Relaxed point defects in SnGe2Si (I-42d)

Each is one defect in a periodic cell, named by the atoms that it adds and removes. Nearby atoms may have rearranged, and its site needn't be the most stable one. Unless it was free, the lattice is the bulk crystal's, which may come from another functional.

One interstitial H atom (Ge24HSi12Sn12, charge +1), relaxed in HSE06:
49
Lattice="2.9184 -8.7551 -5.7875 2.9184 8.7551 -5.7875 8.7551 -2.9184 5.7875" pbc="T T T"
Sn 5.868 -2.927 -8.674
Si 8.822 -0.027 -8.635
Sn 5.574 3.139 -8.398
Ge 4.411 -4.59 -7.236
Ge 7.326 -1.288 -7.221
Ge 4.348 1.192 -7.174
Si 5.953 -5.839 -5.871
Sn 2.975 -2.932 -5.785
Sn 8.788 -2.928 -5.774
Si 5.886 -0.018 -5.777
Sn 2.929 2.924 -5.753
Ge 4.792 -7.474 -4.526
Ge 7.141 -4.399 -4.331
Ge 12.963 -4.401 -4.322
Ge 4.598 -1.463 -4.332
Ge 10.422 -1.458 -4.329
Ge 7.148 1.452 -4.337
Ge 4.602 4.384 -4.332
H 4.024 -6.259 -3.75
Sn 8.799 -5.849 -2.903
Si 5.866 -2.927 -2.912
Si 11.679 -2.94 -2.909
Sn 2.953 -0.001 -2.898
Sn 8.783 -0.006 -2.884
Si 5.898 2.927 -2.922
Ge 4.47 1.627 -1.493
Ge 10.234 -10.002 -1.449
Ge 7.34 -7.466 -1.434
Ge 10.249 -4.215 -1.439
Ge 4.441 -4.136 -1.374
Ge 7.326 -1.669 -1.447
Ge 1.483 -1.64 -1.447
Ge 10.245 1.646 -1.445
Ge 7.326 4.189 -1.439
Si 8.765 -8.765 0
Sn 5.88 -5.843 0.024
Si 2.933 -2.885 0.024
Si 8.789 -2.933 -0.016
Sn 5.887 -0.012 -0.001
Si 8.786 2.911 -0.012
Sn 11.653 5.817 -0.022
Ge 9.985 -7.236 1.418
Ge 7.525 1.456 1.443
Ge 7.499 -4.344 1.456
Ge 4.227 -1.45 1.462
Ge 10.039 -1.482 1.457
Si 8.75 -5.802 2.894
Sn 5.859 -2.908 2.906
Si 8.786 -0.004 2.882

One interstitial H atom (Ge24HSi12Sn12, atomic moments summing to 0.4 μB), loosely relaxed in HSE06:
49
Lattice="2.9184 -8.7551 -5.7875 2.9184 8.7551 -5.7875 8.7551 -2.9184 5.7875" pbc="T T T"
Sn 5.88 -2.93 -8.674
Sn 5.442 3.235 -8.298
Ge 4.422 -4.593 -7.237
Ge 7.34 -1.276 -7.232
Ge 4.329 1.189 -7.151
Si 5.96 -5.852 -5.873
Sn 2.971 -2.942 -5.793
Sn 8.797 -2.922 -5.783
Si 5.887 -0.022 -5.784
Si 11.691 -0.016 -5.784
Sn 2.937 2.927 -5.753
Ge 4.812 -7.46 -4.515
Ge 7.165 1.455 -4.354
Ge 7.145 -4.395 -4.344
Ge 12.982 -4.396 -4.334
Ge 4.595 -1.466 -4.338
Ge 10.428 -1.46 -4.322
Ge 4.613 4.385 -4.339
H 3.906 -6.382 -3.694
Si 5.921 -8.785 -2.878
Sn 8.799 -5.846 -2.902
Si 5.869 -2.93 -2.917
Si 11.692 -2.945 -2.909
Sn 2.95 -0.002 -2.904
Sn 8.785 -0.002 -2.883
Si 5.91 2.924 -2.93
Ge 1.489 -1.657 -1.457
Ge 4.472 1.634 -1.506
Ge 10.246 -10.012 -1.428
Ge 7.343 -7.478 -1.438
Ge 10.25 -4.208 -1.437
Ge 4.436 -4.14 -1.388
Ge 7.325 -1.666 -1.448
Ge 10.254 1.648 -1.446
Ge 7.336 4.19 -1.443
Sn 5.892 -5.831 0.002
Si 2.943 -2.893 0.011
Si 8.791 -2.923 -0.012
Sn 0.025 -0.021 -0.022
Sn 5.877 -0.01 -0.002
Si 8.793 2.912 -0.014
Ge 9.972 -7.23 1.414
Ge 7.524 1.457 1.441
Ge 7.5 -4.334 1.461
Ge 4.226 -1.459 1.46
Ge 10.035 -1.462 1.465
Si 8.753 -5.801 2.881
Sn 5.869 -2.9 2.901
Si 8.774 -0.003 2.893

One interstitial H atom (Ge24HSi12Sn12, charge -1), loosely relaxed in HSE06:
49
Lattice="2.9184 -8.7551 -5.7875 2.9184 8.7551 -5.7875 8.7551 -2.9184 5.7875" pbc="T T T"
H 7.455 -1.194 -9.9
Si 8.414 -0.309 -8.989
Sn 5.848 -2.882 -8.635
Ge 4.372 -4.548 -7.237
Ge 4.403 1.286 -7.209
Ge 7.283 -1.285 -7.105
Sn 2.927 -8.702 -5.781
Si 5.858 -5.782 -5.798
Sn 2.925 -2.909 -5.763
Sn 2.95 2.945 -5.757
Sn 8.797 -2.903 -5.702
Si 5.837 0.024 -5.725
Ge 4.549 -7.205 -4.376
Ge 7.152 -4.393 -4.292
Ge 12.969 -4.34 -4.32
Ge 4.568 -1.45 -4.299
Ge 10.474 -1.41 -4.324
Ge 7.139 1.506 -4.322
Ge 4.591 4.421 -4.303
Sn 2.932 -5.797 -2.881
Si 5.858 -2.921 -2.883
Si 11.693 -2.901 -2.878
Sn 2.918 0.011 -2.864
Sn 8.786 0.02 -2.892
Si 5.857 2.944 -2.877
Sn 8.712 -5.903 -2.784
Ge 7.139 -7.673 -1.571
Ge 10.207 -9.993 -1.441
Ge 4.411 -4.195 -1.416
Ge 10.222 -4.191 -1.441
Ge 1.467 -1.635 -1.402
Ge 7.325 -1.635 -1.444
Ge 4.398 1.667 -1.425
Ge 10.237 1.674 -1.424
Ge 7.312 4.225 -1.423
Si 8.736 -8.687 -0.047
Sn 5.914 -5.878 -0.05
Si 2.961 -2.914 -0.002
Si 8.773 -2.917 0.003
Sn 5.898 0.029 0.01
Si 8.775 2.953 0.017
Ge 4.284 -1.491 1.414
Ge 10.022 -7.291 1.466
Ge 7.497 -4.382 1.451
Ge 10.035 -1.446 1.462
Ge 7.499 1.514 1.486
Si 8.782 -5.815 2.901
Sn 5.886 -2.911 2.898
Si 8.755 0.012 2.895
